Relaxed surfaces of Ti9O2N4 (P-3c1)

Miller indices refer to the conventional cell with roughly a = 5.2 Å, c = 14.5 Å. A slab's termination, or an adsorbate's site, needn't be the most stable one. Unless it was free, the lattice is the bulk crystal's, which may come from another functional.

A (11-23) slab with H added as an adsorbate (HN32O16Ti72), relaxed in r2SCAN with the first 63 atoms held:
121
Lattice="8.9541 0 0 4.477 16.3657 0 0 0 23.7347" pbc="T T F"
O 8.928 4.231 6.267
N 5.918 15.14 6.338
N 7.394 9.639 6.466
O 4.442 0.821 7.006
N 2.965 6.248 6.998
N 10.428 11.704 6.98
N 7.447 0.951 7.102
Ti 8.831 2.505 7.084
N 5.971 6.382 7.09
Ti 4.411 7.681 7.141
Ti 7.395 7.855 7.116
O 4.459 11.874 7.07
Ti 5.859 13.423 7.149
Ti 5.949 2.238 7.192
Ti 3.003 2.328 7.225
Ti 10.564 7.775 7.207
Ti 11.831 13.149 7.18
Ti 9.042 13.236 7.196
Ti 4.471 15.91 7.345
Ti 1.488 4.869 7.407
Ti 4.473 4.944 7.423
Ti 7.469 4.959 7.364
Ti 8.993 10.341 7.385
Ti 2.959 10.351 7.428
Ti 5.935 10.45 7.36
Ti 7.428 15.764 7.405
Ti 10.438 15.822 7.439
N 1.476 2.93 8.277
O 8.958 8.403 8.311
N 7.462 13.847 8.262
O 4.476 3.067 8.378
N 2.998 8.521 8.403
N 10.44 13.992 8.394
Ti 1.476 1.124 9.271
Ti 4.476 1.082 9.296
Ti 7.456 1.119 9.288
Ti 2.997 6.539 9.287
Ti 8.919 6.539 9.304
Ti 6.024 6.565 9.293
Ti 4.507 12.02 9.325
Ti 7.407 12.049 9.291
Ti 10.483 12.017 9.294
N 7.456 5.036 9.418
N 5.988 10.483 9.392
O 4.471 15.966 9.42
N 1.479 5.191 9.512
O 8.93 10.624 9.488
N 7.427 16.104 9.517
Ti 8.989 3.675 9.633
Ti 5.991 3.63 9.712
Ti 2.927 3.667 9.669
Ti 4.496 9.098 9.658
Ti 7.487 9.095 9.715
Ti 10.427 9.098 9.681
Ti 11.938 14.522 9.707
Ti 6.009 14.553 9.661
Ti 8.901 14.571 9.65
N 5.973 1.697 10.573
O 8.935 1.844 10.644
O 4.496 7.173 10.591
N 11.948 12.614 10.581
N 7.458 7.32 10.662
N 5.96 12.769 10.653
Ti 7.434 5.39 11.525
Ti 5.969 10.862 11.528
Ti 10.422 16.29 11.521
Ti 1.547 5.345 11.56
Ti 4.443 5.345 11.601
Ti 9.01 10.81 11.583
Ti 11.9 10.828 11.574
Ti 4.459 16.286 11.577
Ti 7.481 16.284 11.553
N 2.993 3.829 11.722
N 10.483 9.274 11.719
O 8.978 14.76 11.746
N 5.975 3.981 11.817
O 4.486 9.416 11.81
N 11.921 14.901 11.843
Ti 1.477 2.473 11.949
Ti 4.51 2.477 11.928
Ti 7.41 2.453 11.947
Ti 5.97 7.897 11.947
Ti 8.95 7.936 11.946
Ti 10.503 13.333 11.945
Ti 4.448 13.364 11.909
Ti 7.427 13.364 11.941
Ti 3.008 7.89 11.964
N 1.477 0.495 12.833
O 8.947 5.96 12.797
N 7.472 11.39 12.839
O 4.472 0.616 12.925
N 2.979 6.095 12.977
N 10.451 11.534 12.97
Ti 2.991 4.151 13.818
Ti 7.481 9.551 13.778
Ti 10.485 9.603 13.825
Ti 5.995 15.033 13.806
Ti 8.914 15.041 13.85
Ti 5.948 4.044 13.867
Ti 8.968 4.113 13.868
Ti 4.494 9.459 13.889
Ti 11.973 14.93 13.875
Ti 2.864 1.246 14.024
Ti 10.38 6.631 14.043
Ti 8.871 12.145 14.036
Ti 6.038 1.162 14.118
Ti 9.015 1.353 14.087
N 7.456 2.647 14.149
Ti 4.616 6.507 14.112
Ti 7.525 6.781 14.108
N 6.006 8.049 14.126
Ti 12.051 11.952 14.083
Ti 6.078 12.235 14.05
N 1.507 2.777 14.239
O 8.994 8.225 14.233
O 4.494 13.505 14.164
N 7.482 13.677 14.255
N 10.511 15.741 14.766
N 3.052 10.233 14.892
O 4.51 4.788 14.964
H 8.88 5.692 15.131

A (11-23) slab with H added as an adsorbate (HN32O16Ti72), relaxed in r2SCAN with the first 63 atoms held:
121
Lattice="8.9541 0 0 4.477 16.3657 0 0 0 23.7347" pbc="T T F"
O 8.928 4.231 6.267
N 5.918 15.14 6.338
N 7.394 9.639 6.466
O 4.442 0.821 7.006
N 2.965 6.248 6.998
N 10.428 11.704 6.98
N 7.447 0.951 7.102
Ti 8.831 2.505 7.084
N 5.971 6.382 7.09
Ti 4.411 7.681 7.141
Ti 7.395 7.855 7.116
O 4.459 11.874 7.07
Ti 5.859 13.423 7.149
Ti 5.949 2.238 7.192
Ti 3.003 2.328 7.225
Ti 10.564 7.775 7.207
Ti 11.831 13.149 7.18
Ti 9.042 13.236 7.196
Ti 4.471 15.91 7.345
Ti 1.488 4.869 7.407
Ti 4.473 4.944 7.423
Ti 7.469 4.959 7.364
Ti 8.993 10.341 7.385
Ti 2.959 10.351 7.428
Ti 5.935 10.45 7.36
Ti 7.428 15.764 7.405
Ti 10.438 15.822 7.439
N 1.476 2.93 8.277
O 8.958 8.403 8.311
N 7.462 13.847 8.262
O 4.476 3.067 8.378
N 2.998 8.521 8.403
N 10.44 13.992 8.394
Ti 1.476 1.124 9.271
Ti 4.476 1.082 9.296
Ti 7.456 1.119 9.288
Ti 2.997 6.539 9.287
Ti 8.919 6.539 9.304
Ti 6.024 6.565 9.293
Ti 4.507 12.02 9.325
Ti 7.407 12.049 9.291
Ti 10.483 12.017 9.294
N 7.456 5.036 9.418
N 5.988 10.483 9.392
O 4.471 15.966 9.42
N 1.479 5.191 9.512
O 8.93 10.624 9.488
N 7.427 16.104 9.517
Ti 8.989 3.675 9.633
Ti 5.991 3.63 9.712
Ti 2.927 3.667 9.669
Ti 4.496 9.098 9.658
Ti 7.487 9.095 9.715
Ti 10.427 9.098 9.681
Ti 11.938 14.522 9.707
Ti 6.009 14.553 9.661
Ti 8.901 14.571 9.65
N 5.973 1.697 10.573
O 8.935 1.844 10.644
O 4.496 7.173 10.591
N 11.948 12.614 10.581
N 7.458 7.32 10.662
N 5.96 12.769 10.653
Ti 7.439 5.388 11.522
Ti 5.974 10.859 11.525
Ti 10.424 16.29 11.519
Ti 1.548 5.348 11.565
Ti 4.441 5.343 11.601
Ti 9.011 10.809 11.582
Ti 11.903 10.832 11.575
Ti 4.456 16.279 11.575
Ti 7.469 16.273 11.561
N 2.993 3.824 11.722
N 10.484 9.278 11.718
O 8.979 14.757 11.746
N 5.973 3.981 11.815
O 4.485 9.419 11.816
Ti 7.402 2.45 11.941
Ti 4.507 2.477 11.924
Ti 5.975 7.898 11.946
Ti 8.956 7.933 11.939
Ti 10.5 13.329 11.935
Ti 4.453 13.365 11.915
Ti 7.43 13.361 11.935
N 11.914 14.898 11.857
Ti 1.474 2.475 11.955
Ti 3.002 7.892 11.963
N 1.477 0.49 12.831
N 7.475 11.388 12.832
O 4.47 0.612 12.923
O 8.953 5.947 12.856
N 2.999 6.087 12.958
N 10.444 11.536 12.968
Ti 2.988 4.147 13.825
Ti 8.956 4.072 13.815
Ti 7.474 9.561 13.793
Ti 10.482 9.619 13.827
Ti 8.915 15.044 13.848
Ti 5.956 4.059 13.867
Ti 4.488 9.474 13.889
Ti 6.003 15.043 13.857
Ti 12.011 14.963 13.889
Ti 2.874 1.247 14.025
Ti 10.427 6.688 14.009
Ti 7.484 6.782 14.045
Ti 8.866 12.147 14.035
Ti 6.079 12.223 14.041
Ti 6.017 1.182 14.123
Ti 9.019 1.318 14.115
N 7.464 2.631 14.14
Ti 4.6 6.513 14.145
N 5.986 8.065 14.132
Ti 12.029 11.974 14.098
N 1.506 2.758 14.233
O 8.991 8.198 14.229
O 4.493 13.475 14.153
N 7.48 13.68 14.253
N 10.523 15.753 14.747
N 3.042 10.256 14.892
H 4.569 15.925 14.883
O 4.507 4.787 14.965

A (11-23) slab with H added as an adsorbate (HN32O16Ti72), relaxed in r2SCAN with the first 63 atoms held:
121
Lattice="8.9541 0 0 4.477 16.3657 0 0 0 23.7347" pbc="T T F"
O 8.928 4.231 6.267
N 5.918 15.14 6.338
N 7.394 9.639 6.466
O 4.442 0.821 7.006
N 2.965 6.248 6.998
N 10.428 11.704 6.98
N 7.447 0.951 7.102
Ti 8.831 2.505 7.084
N 5.971 6.382 7.09
Ti 4.411 7.681 7.141
Ti 7.395 7.855 7.116
O 4.459 11.874 7.07
Ti 5.859 13.423 7.149
Ti 5.949 2.238 7.192
Ti 3.003 2.328 7.225
Ti 10.564 7.775 7.207
Ti 11.831 13.149 7.18
Ti 9.042 13.236 7.196
Ti 4.471 15.91 7.345
Ti 1.488 4.869 7.407
Ti 4.473 4.944 7.423
Ti 7.469 4.959 7.364
Ti 8.993 10.341 7.385
Ti 2.959 10.351 7.428
Ti 5.935 10.45 7.36
Ti 7.428 15.764 7.405
Ti 10.438 15.822 7.439
N 1.476 2.93 8.277
O 8.958 8.403 8.311
N 7.462 13.847 8.262
O 4.476 3.067 8.378
N 2.998 8.521 8.403
N 10.44 13.992 8.394
Ti 1.476 1.124 9.271
Ti 4.476 1.082 9.296
Ti 7.456 1.119 9.288
Ti 2.997 6.539 9.287
Ti 8.919 6.539 9.304
Ti 6.024 6.565 9.293
Ti 4.507 12.02 9.325
Ti 7.407 12.049 9.291
Ti 10.483 12.017 9.294
N 7.456 5.036 9.418
N 5.988 10.483 9.392
O 4.471 15.966 9.42
N 1.479 5.191 9.512
O 8.93 10.624 9.488
N 7.427 16.104 9.517
Ti 8.989 3.675 9.633
Ti 5.991 3.63 9.712
Ti 2.927 3.667 9.669
Ti 4.496 9.098 9.658
Ti 7.487 9.095 9.715
Ti 10.427 9.098 9.681
Ti 11.938 14.522 9.707
Ti 6.009 14.553 9.661
Ti 8.901 14.571 9.65
N 5.973 1.697 10.573
O 8.935 1.844 10.644
O 4.496 7.173 10.591
N 11.948 12.614 10.581
N 7.458 7.32 10.662
N 5.96 12.769 10.653
Ti 7.438 5.387 11.523
Ti 5.97 10.863 11.527
Ti 10.425 16.288 11.523
Ti 1.55 5.35 11.566
Ti 4.442 5.34 11.603
Ti 9.006 10.812 11.585
Ti 11.899 10.831 11.576
Ti 4.457 16.285 11.582
Ti 7.478 16.282 11.554
N 2.998 3.823 11.725
N 10.481 9.279 11.718
O 8.972 14.764 11.741
N 5.975 3.979 11.815
O 4.483 9.418 11.814
N 11.922 14.898 11.839
Ti 7.406 2.449 11.941
Ti 4.518 2.477 11.924
Ti 5.974 7.899 11.944
Ti 8.956 7.934 11.939
Ti 10.499 13.334 11.943
Ti 4.449 13.366 11.914
Ti 7.423 13.363 11.944
Ti 1.476 2.483 11.952
Ti 3.001 7.893 11.964
N 1.479 0.507 12.786
N 7.464 11.393 12.843
O 4.456 0.621 12.937
O 8.954 5.947 12.858
N 3.001 6.086 12.959
N 10.444 11.537 12.972
Ti 2.993 4.132 13.827
Ti 8.958 4.064 13.806
Ti 7.47 9.564 13.795
Ti 10.478 9.619 13.83
Ti 8.925 15.046 13.84
Ti 6.009 15.066 13.848
Ti 5.962 4.046 13.872
Ti 4.479 9.472 13.89
Ti 11.959 14.928 13.864
Ti 10.429 6.688 14.01
Ti 7.484 6.784 14.043
Ti 8.864 12.153 14.036
Ti 2.835 1.193 14.071
Ti 6.023 1.158 14.111
Ti 9.046 1.328 14.135
N 7.468 2.618 14.137
Ti 4.602 6.507 14.144
N 5.983 8.065 14.131
Ti 12.046 11.96 14.089
Ti 6.071 12.255 14.052
N 1.51 2.783 14.222
O 8.988 8.198 14.23
O 4.483 13.521 14.172
N 7.479 13.69 14.256
N 10.518 15.747 14.782
N 3.033 10.244 14.899
O 4.515 4.781 14.966
H 1.412 0.229 15.159

A (11-23) slab with H added as an adsorbate (HN32O16Ti72), relaxed in r2SCAN with the first 63 atoms held:
121
Lattice="8.9541 0 0 4.477 16.3657 0 0 0 23.7347" pbc="T T F"
O 8.928 4.231 6.267
N 5.918 15.14 6.338
N 7.394 9.639 6.466
O 4.442 0.821 7.006
N 2.965 6.248 6.998
N 10.428 11.704 6.98
N 7.447 0.951 7.102
Ti 8.831 2.505 7.084
N 5.971 6.382 7.09
Ti 4.411 7.681 7.141
Ti 7.395 7.855 7.116
O 4.459 11.874 7.07
Ti 5.859 13.423 7.149
Ti 5.949 2.238 7.192
Ti 3.003 2.328 7.225
Ti 10.564 7.775 7.207
Ti 11.831 13.149 7.18
Ti 9.042 13.236 7.196
Ti 4.471 15.91 7.345
Ti 1.488 4.869 7.407
Ti 4.473 4.944 7.423
Ti 7.469 4.959 7.364
Ti 8.993 10.341 7.385
Ti 2.959 10.351 7.428
Ti 5.935 10.45 7.36
Ti 7.428 15.764 7.405
Ti 10.438 15.822 7.439
N 1.476 2.93 8.277
O 8.958 8.403 8.311
N 7.462 13.847 8.262
O 4.476 3.067 8.378
N 2.998 8.521 8.403
N 10.44 13.992 8.394
Ti 1.476 1.124 9.271
Ti 4.476 1.082 9.296
Ti 7.456 1.119 9.288
Ti 2.997 6.539 9.287
Ti 8.919 6.539 9.304
Ti 6.024 6.565 9.293
Ti 4.507 12.02 9.325
Ti 7.407 12.049 9.291
Ti 10.483 12.017 9.294
N 7.456 5.036 9.418
N 5.988 10.483 9.392
O 4.471 15.966 9.42
N 1.479 5.191 9.512
O 8.93 10.624 9.488
N 7.427 16.104 9.517
Ti 8.989 3.675 9.633
Ti 5.991 3.63 9.712
Ti 2.927 3.667 9.669
Ti 4.496 9.098 9.658
Ti 7.487 9.095 9.715
Ti 10.427 9.098 9.681
Ti 11.938 14.522 9.707
Ti 6.009 14.553 9.661
Ti 8.901 14.571 9.65
N 5.973 1.697 10.573
O 8.935 1.844 10.644
O 4.496 7.173 10.591
N 11.948 12.614 10.581
N 7.458 7.32 10.662
N 5.96 12.769 10.653
Ti 7.441 5.387 11.52
Ti 5.977 10.859 11.521
Ti 10.42 16.289 11.516
Ti 1.55 5.347 11.565
Ti 4.444 5.343 11.603
Ti 9.001 10.819 11.592
Ti 11.889 10.846 11.557
Ti 4.462 16.284 11.571
Ti 7.483 16.283 11.553
N 2.999 3.826 11.723
N 10.483 9.274 11.718
O 8.976 14.755 11.743
N 5.975 3.981 11.817
O 4.473 9.424 11.804
N 11.927 14.9 11.835
Ti 1.481 2.477 11.947
Ti 4.513 2.478 11.931
Ti 7.407 2.451 11.942
Ti 5.979 7.9 11.945
Ti 8.957 7.932 11.939
Ti 4.447 13.337 11.936
Ti 10.501 13.341 11.932
Ti 3.003 7.885 11.961
Ti 7.425 13.353 11.952
N 1.481 0.494 12.828
N 7.463 11.389 12.848
O 4.476 0.61 12.922
O 8.954 5.948 12.855
N 10.448 11.538 12.936
N 3 6.088 12.96
Ti 2.991 4.147 13.828
Ti 8.959 4.071 13.811
Ti 4.539 9.478 13.85
Ti 7.471 9.573 13.784
Ti 10.473 9.608 13.811
Ti 6.002 15.033 13.801
Ti 8.919 15.04 13.847
Ti 5.963 4.06 13.872
Ti 11.985 14.956 13.854
Ti 2.867 1.238 14.026
Ti 10.428 6.688 14.009
Ti 7.484 6.781 14.043
Ti 6.037 1.161 14.122
Ti 9.018 1.333 14.087
N 7.46 2.636 14.145
N 5.989 8.061 14.142
Ti 6.06 12.227 14.055
Ti 8.918 12.164 14.09
N 1.513 2.767 14.234
Ti 4.6 6.519 14.156
O 8.991 8.202 14.226
Ti 11.869 12.043 14.239
O 4.451 13.492 14.196
N 7.477 13.667 14.244
N 3.096 10.255 14.798
N 10.514 15.739 14.764
O 4.505 4.787 14.966
H 10.404 12.51 15.265

A (11-23) slab with OH added as an adsorbate (HN32O17Ti72), relaxed in r2SCAN with the first 63 atoms held:
122
Lattice="8.9541 0 0 4.477 16.3657 0 0 0 23.7347" pbc="T T F"
O 8.928 4.231 6.267
N 5.918 15.14 6.338
N 7.394 9.639 6.466
O 4.442 0.821 7.006
N 2.965 6.248 6.998
N 10.428 11.704 6.98
N 7.447 0.951 7.102
Ti 8.831 2.505 7.084
N 5.971 6.382 7.09
Ti 4.411 7.681 7.141
Ti 7.395 7.855 7.116
O 4.459 11.874 7.07
Ti 5.859 13.423 7.149
Ti 5.949 2.238 7.192
Ti 3.003 2.328 7.225
Ti 10.564 7.775 7.207
Ti 11.831 13.149 7.18
Ti 9.042 13.236 7.196
Ti 4.471 15.91 7.345
Ti 1.488 4.869 7.407
Ti 4.473 4.944 7.423
Ti 7.469 4.959 7.364
Ti 8.993 10.341 7.385
Ti 2.959 10.351 7.428
Ti 5.935 10.45 7.36
Ti 7.428 15.764 7.405
Ti 10.438 15.822 7.439
N 1.476 2.93 8.277
O 8.958 8.403 8.311
N 7.462 13.847 8.262
O 4.476 3.067 8.378
N 2.998 8.521 8.403
N 10.44 13.992 8.394
Ti 1.476 1.124 9.271
Ti 4.476 1.082 9.296
Ti 7.456 1.119 9.288
Ti 2.997 6.539 9.287
Ti 8.919 6.539 9.304
Ti 6.024 6.565 9.293
Ti 4.507 12.02 9.325
Ti 7.407 12.049 9.291
Ti 10.483 12.017 9.294
N 7.456 5.036 9.418
N 5.988 10.483 9.392
O 4.471 15.966 9.42
N 1.479 5.191 9.512
O 8.93 10.624 9.488
N 7.427 16.104 9.517
Ti 8.989 3.675 9.633
Ti 5.991 3.63 9.712
Ti 2.927 3.667 9.669
Ti 4.496 9.098 9.658
Ti 7.487 9.095 9.715
Ti 10.427 9.098 9.681
Ti 11.938 14.522 9.707
Ti 6.009 14.553 9.661
Ti 8.901 14.571 9.65
N 5.973 1.697 10.573
O 8.935 1.844 10.644
O 4.496 7.173 10.591
N 11.948 12.614 10.581
N 7.458 7.32 10.662
N 5.96 12.769 10.653
Ti 7.439 5.391 11.525
Ti 5.976 10.861 11.516
Ti 10.423 16.287 11.522
Ti 4.434 5.349 11.587
Ti 1.545 5.358 11.573
Ti 9.006 10.813 11.58
Ti 11.898 10.829 11.574
Ti 4.456 16.284 11.576
Ti 7.479 16.28 11.553
N 2.997 3.822 11.711
N 10.474 9.267 11.706
O 8.977 14.756 11.747
N 5.972 3.984 11.819
O 4.484 9.417 11.79
N 11.919 14.899 11.844
Ti 1.478 2.477 11.947
Ti 4.514 2.478 11.929
Ti 7.407 2.456 11.943
Ti 3.003 7.899 11.938
Ti 10.502 13.328 11.949
Ti 4.445 13.361 11.913
Ti 7.425 13.363 11.94
Ti 5.981 7.885 11.957
Ti 8.949 7.917 11.959
N 1.474 0.494 12.83
N 7.47 11.389 12.833
O 4.472 0.616 12.92
O 8.963 5.96 12.883
N 3.002 6.088 12.947
N 10.45 11.53 12.974
Ti 3.001 4.12 13.797
Ti 8.97 4.085 13.799
Ti 4.498 9.516 13.849
Ti 7.467 9.562 13.786
Ti 10.468 9.605 13.8
Ti 5.992 15.028 13.808
Ti 5.982 4.064 13.869
Ti 11.97 14.925 13.876
Ti 8.909 15.04 13.85
Ti 2.867 1.235 14.022
Ti 7.458 6.787 14.045
Ti 8.865 12.141 14.037
Ti 6.071 12.226 14.045
Ti 6.036 1.164 14.12
Ti 9.019 1.343 14.095
N 7.461 2.64 14.147
Ti 10.52 6.695 14.145
Ti 12.059 11.926 14.102
N 1.514 2.771 14.229
N 5.945 8.075 14.151
O 8.971 8.182 14.211
O 4.488 13.5 14.164
Ti 4.482 6.594 14.252
N 7.477 13.676 14.254
N 10.513 15.743 14.766
O 4.51 4.76 14.908
N 3.013 10.167 14.912
O 2.904 7.122 15.543
H 2.94 8.02 15.905

A (11-23) slab with OH added as an adsorbate (HN32O17Ti72), relaxed in r2SCAN with the first 63 atoms held:
122
Lattice="8.9541 0 0 4.477 16.3657 0 0 0 23.7347" pbc="T T F"
O 8.928 4.231 6.267
N 5.918 15.14 6.338
N 7.394 9.639 6.466
O 4.442 0.821 7.006
N 2.965 6.248 6.998
N 10.428 11.704 6.98
N 7.447 0.951 7.102
Ti 8.831 2.505 7.084
N 5.971 6.382 7.09
Ti 4.411 7.681 7.141
Ti 7.395 7.855 7.116
O 4.459 11.874 7.07
Ti 5.859 13.423 7.149
Ti 5.949 2.238 7.192
Ti 3.003 2.328 7.225
Ti 10.564 7.775 7.207
Ti 11.831 13.149 7.18
Ti 9.042 13.236 7.196
Ti 4.471 15.91 7.345
Ti 1.488 4.869 7.407
Ti 4.473 4.944 7.423
Ti 7.469 4.959 7.364
Ti 8.993 10.341 7.385
Ti 2.959 10.351 7.428
Ti 5.935 10.45 7.36
Ti 7.428 15.764 7.405
Ti 10.438 15.822 7.439
N 1.476 2.93 8.277
O 8.958 8.403 8.311
N 7.462 13.847 8.262
O 4.476 3.067 8.378
N 2.998 8.521 8.403
N 10.44 13.992 8.394
Ti 1.476 1.124 9.271
Ti 4.476 1.082 9.296
Ti 7.456 1.119 9.288
Ti 2.997 6.539 9.287
Ti 8.919 6.539 9.304
Ti 6.024 6.565 9.293
Ti 4.507 12.02 9.325
Ti 7.407 12.049 9.291
Ti 10.483 12.017 9.294
N 7.456 5.036 9.418
N 5.988 10.483 9.392
O 4.471 15.966 9.42
N 1.479 5.191 9.512
O 8.93 10.624 9.488
N 7.427 16.104 9.517
Ti 8.989 3.675 9.633
Ti 5.991 3.63 9.712
Ti 2.927 3.667 9.669
Ti 4.496 9.098 9.658
Ti 7.487 9.095 9.715
Ti 10.427 9.098 9.681
Ti 11.938 14.522 9.707
Ti 6.009 14.553 9.661
Ti 8.901 14.571 9.65
N 5.973 1.697 10.573
O 8.935 1.844 10.644
O 4.496 7.173 10.591
N 11.948 12.614 10.581
N 7.458 7.32 10.662
N 5.96 12.769 10.653
Ti 7.432 5.393 11.534
Ti 5.969 10.867 11.527
Ti 10.423 16.289 11.522
Ti 1.537 5.343 11.565
Ti 4.439 5.344 11.593
Ti 9.01 10.814 11.582
Ti 11.901 10.827 11.574
Ti 4.459 16.283 11.575
Ti 7.482 16.286 11.553
N 2.988 3.827 11.716
N 10.481 9.28 11.716
O 8.977 14.76 11.743
N 5.973 3.98 11.805
O 4.49 9.42 11.809
N 11.921 14.901 11.841
Ti 1.477 2.474 11.949
Ti 4.508 2.475 11.926
Ti 7.412 2.457 11.941
Ti 5.971 7.902 11.944
Ti 10.502 13.337 11.943
Ti 4.447 13.365 11.908
Ti 7.425 13.37 11.94
Ti 3.01 7.901 11.962
Ti 8.953 7.935 11.958
N 1.478 0.497 12.833
O 8.951 5.961 12.84
N 7.471 11.4 12.836
O 4.474 0.614 12.926
N 2.987 6.097 12.956
N 10.45 11.54 12.967
Ti 5.929 4.021 13.843
Ti 3.004 4.152 13.808
Ti 7.485 9.57 13.78
Ti 10.484 9.606 13.82
Ti 5.993 15.034 13.805
Ti 8.915 15.043 13.849
Ti 8.958 4.091 13.876
Ti 4.484 9.461 13.89
Ti 11.966 14.929 13.876
Ti 2.865 1.248 14.024
Ti 10.426 6.65 14.049
Ti 8.87 12.154 14.034
Ti 6.043 1.148 14.114
Ti 9.019 1.353 14.085
Ti 4.636 6.495 14.101
Ti 7.513 6.806 14.124
N 6.012 8.058 14.114
Ti 12.052 11.952 14.082
Ti 6.078 12.24 14.051
N 7.456 2.642 14.155
O 4.493 13.508 14.164
N 1.511 2.778 14.258
O 8.993 8.271 14.25
N 7.48 13.683 14.255
N 10.507 15.733 14.78
N 3.044 10.236 14.897
O 4.509 4.77 14.957
O 8.915 5.722 15.311
H 8.914 5.565 16.257

A (11-23) slab with OH added as an adsorbate (HN32O17Ti72), relaxed in r2SCAN with the first 63 atoms held:
122
Lattice="8.9541 0 0 4.477 16.3657 0 0 0 23.7347" pbc="T T F"
O 8.928 4.231 6.267
N 5.918 15.14 6.338
N 7.394 9.639 6.466
O 4.442 0.821 7.006
N 2.965 6.248 6.998
N 10.428 11.704 6.98
N 7.447 0.951 7.102
Ti 8.831 2.505 7.084
N 5.971 6.382 7.09
Ti 4.411 7.681 7.141
Ti 7.395 7.855 7.116
O 4.459 11.874 7.07
Ti 5.859 13.423 7.149
Ti 5.949 2.238 7.192
Ti 3.003 2.328 7.225
Ti 10.564 7.775 7.207
Ti 11.831 13.149 7.18
Ti 9.042 13.236 7.196
Ti 4.471 15.91 7.345
Ti 1.488 4.869 7.407
Ti 4.473 4.944 7.423
Ti 7.469 4.959 7.364
Ti 8.993 10.341 7.385
Ti 2.959 10.351 7.428
Ti 5.935 10.45 7.36
Ti 7.428 15.764 7.405
Ti 10.438 15.822 7.439
N 1.476 2.93 8.277
O 8.958 8.403 8.311
N 7.462 13.847 8.262
O 4.476 3.067 8.378
N 2.998 8.521 8.403
N 10.44 13.992 8.394
Ti 1.476 1.124 9.271
Ti 4.476 1.082 9.296
Ti 7.456 1.119 9.288
Ti 2.997 6.539 9.287
Ti 8.919 6.539 9.304
Ti 6.024 6.565 9.293
Ti 4.507 12.02 9.325
Ti 7.407 12.049 9.291
Ti 10.483 12.017 9.294
N 7.456 5.036 9.418
N 5.988 10.483 9.392
O 4.471 15.966 9.42
N 1.479 5.191 9.512
O 8.93 10.624 9.488
N 7.427 16.104 9.517
Ti 8.989 3.675 9.633
Ti 5.991 3.63 9.712
Ti 2.927 3.667 9.669
Ti 4.496 9.098 9.658
Ti 7.487 9.095 9.715
Ti 10.427 9.098 9.681
Ti 11.938 14.522 9.707
Ti 6.009 14.553 9.661
Ti 8.901 14.571 9.65
N 5.973 1.697 10.573
O 8.935 1.844 10.644
O 4.496 7.173 10.591
N 11.948 12.614 10.581
N 7.458 7.32 10.662
N 5.96 12.769 10.653
Ti 7.439 5.387 11.522
Ti 5.977 10.858 11.523
Ti 10.423 16.291 11.521
Ti 1.547 5.348 11.564
Ti 4.44 5.344 11.6
Ti 9.012 10.807 11.581
Ti 11.904 10.831 11.573
Ti 7.462 16.27 11.563
Ti 13.404 16.281 11.592
N 2.989 3.826 11.721
N 10.485 9.278 11.717
O 8.98 14.756 11.746
N 5.973 3.983 11.815
O 4.485 9.42 11.817
Ti 7.402 2.45 11.943
Ti 4.505 2.482 11.918
Ti 5.976 7.898 11.945
Ti 8.955 7.934 11.939
Ti 10.499 13.326 11.93
Ti 4.452 13.358 11.918
Ti 7.431 13.361 11.934
N 11.905 14.895 11.863
Ti 1.473 2.469 11.956
Ti 3.003 7.892 11.962
N 7.479 11.388 12.826
N 1.481 0.486 12.856
O 4.471 0.613 12.909
O 8.952 5.949 12.854
N 2.999 6.091 12.958
N 10.44 11.534 12.966
Ti 8.955 4.075 13.817
Ti 2.99 4.16 13.825
Ti 7.473 9.562 13.794
Ti 10.481 9.618 13.825
Ti 5.958 4.061 13.868
Ti 4.494 9.473 13.887
Ti 6.014 15.031 13.862
Ti 8.91 15.046 13.85
Ti 12.019 14.969 13.908
Ti 2.897 1.272 14.005
Ti 10.425 6.688 14.009
Ti 7.484 6.783 14.044
Ti 8.865 12.146 14.035
Ti 6.075 12.205 14.037
Ti 6.003 1.195 14.116
Ti 4.601 6.518 14.143
N 5.987 8.067 14.134
Ti 12.009 11.98 14.11
Ti 9.018 1.326 14.153
N 7.467 2.639 14.154
N 1.507 2.761 14.231
O 8.99 8.199 14.23
O 4.488 13.433 14.152
N 7.477 13.676 14.256
N 10.51 15.764 14.734
N 3.048 10.259 14.888
O 4.506 4.79 14.966
O 4.51 15.894 15.188
H 4.513 15.77 16.141
